Relaxed structures: β-Al1.5Ga0.5O3/β-AlIn0.5Ga0.5O3 on β-Al0.75Ga1.25O3(010)

Each layer is strained to the substrate's lattice, and an alloy is one ordered cell. In a superlattice, the layers' middles were held while the interfaces relaxed.

A superlattice of the two layers (Al35Ga14In7O84), relaxed in r2SCAN:
140
Lattice="5.738 0 0 -2.9034 11.7321 0 0 0 21.1365" pbc="T T T"
Al 2.892 3.883 0.008
O 4.265 0.106 1.421
Al 1.361 1.78 1.416
O 1.558 3.728 1.434
Al 1.512 9.979 1.426
O -1.412 11.662 1.428
O 4.067 3.897 1.461
Ga -0.037 4.714 1.452
Ga 2.811 6.871 1.462
O -1.386 7.828 1.634
O 1.329 8.002 1.557
Al 4.315 1.058 2.901
O 0.174 1.84 2.893
O 2.751 1.991 2.915
Al 2.905 3.924 2.928
O 2.761 5.791 2.928
O 0.034 5.877 2.879
O 0.085 9.745 2.907
O 2.66 9.946 2.907
Al -1.469 10.682 2.897
Al -0.078 7.788 2.954
O 4.246 0.073 4.369
Al 1.364 1.808 4.369
O 1.562 3.766 4.369
O 4.1 3.919 4.369
Ga -0.019 4.791 4.369
Ga 2.854 6.941 4.369
O -1.265 7.813 4.369
O 1.273 7.966 4.369
Al 1.471 9.924 4.369
O -1.411 11.659 4.369
Al 4.31 1.062 5.825
O 0.17 1.836 5.825
O 2.751 2.001 5.825
Al 2.914 3.954 5.825
O 2.794 5.832 5.825
O 0.041 5.9 5.825
Al -0.079 7.778 5.825
O 0.084 9.731 5.825
O 2.665 9.896 5.825
Al -1.475 10.671 5.825
O 4.248 0.083 7.289
Al 1.361 1.784 7.294
O 1.557 3.763 7.277
O 4.104 3.93 7.255
Ga -0.018 4.806 7.294
Ga 2.854 6.924 7.294
O -1.269 7.802 7.256
O 1.279 7.968 7.277
Al 1.475 9.948 7.295
O -1.412 11.649 7.289
O 2.751 1.973 8.731
Al 2.907 3.91 8.684
Al -0.071 7.822 8.685
O 0.085 9.759 8.731
Al 4.311 1.051 8.768
O 0.181 1.79 8.762
O 2.778 5.808 8.766
O 0.057 5.923 8.765
O 2.655 9.942 8.763
Al -1.474 10.68 8.768
O 4.176 3.857 10.034
O -1.34 7.875 10.034
O 1.518 3.693 10.112
O 1.318 8.039 10.112
Ga 0.003 4.755 10.179
Ga 2.833 6.977 10.179
O 4.266 0.098 10.252
Al 1.327 1.745 10.259
Al 1.509 9.987 10.259
O -1.43 11.634 10.252
In 2.941 3.956 11.71
In -0.105 7.776 11.71
Al 4.298 0.989 11.784
O 0.156 1.772 11.774
O 2.694 1.812 11.752
O 0.036 5.664 11.784
O 2.8 6.068 11.784
O 0.142 9.92 11.752
O 2.679 9.959 11.774
Al -1.462 10.742 11.784
O 4.286 0.115 13.321
Al 1.282 1.704 13.331
O 1.474 3.608 13.309
O 4.244 3.739 13.308
Ga 0.011 4.699 13.339
Ga 2.825 7.031 13.34
O -1.408 7.993 13.308
O 1.361 8.123 13.31
Al 1.554 10.028 13.33
O -1.451 11.617 13.321
Al 4.291 0.967 14.883
O 0.157 1.723 14.883
O 2.682 1.766 14.883
In 2.908 3.896 14.883
O 0.055 5.706 14.883
O 2.78 6.026 14.883
In -0.073 7.836 14.883
O 0.153 9.966 14.883
O 2.678 10.009 14.883
Al -1.457 10.766 14.883
O 4.289 0.126 16.447
Al 1.268 1.682 16.447
O 1.45 3.602 16.447
O 4.249 3.761 16.447
Ga 0.009 4.727 16.447
Ga 2.826 7.005 16.447
O -1.414 7.971 16.447
O 1.384 8.13 16.447
Al 1.566 10.05 16.447
O -1.454 11.606 16.447
Al 4.3 0.976 18
O 0.152 1.774 18.012
O 2.688 1.784 18.013
In 2.932 3.907 18.05
O -0.014 5.646 18.032
O 2.727 6.002 17.972
In -0.083 7.787 18.02
O 0.15 9.941 18.014
O 2.678 10.014 17.997
Al -1.451 10.752 18
Al 1.317 1.737 19.544
Al 1.546 10.017 19.534
O -1.434 11.645 19.539
O 4.283 0.122 19.551
Ga -0.025 4.64 19.59
Ga 2.791 6.909 19.573
O -1.468 7.924 19.555
O 1.373 8.08 19.562
O 1.522 3.649 19.675
O 4.126 3.804 19.759
Al 4.308 1.048 21.058
O 0.182 1.785 21.061
O 2.743 1.953 21.102
O 0.051 5.708 21.054
O 2.784 5.822 21.061
In -0.13 7.783 21.126
O 0.137 9.913 21.072
O 2.685 9.956 21.064
Al -1.465 10.747 21.055
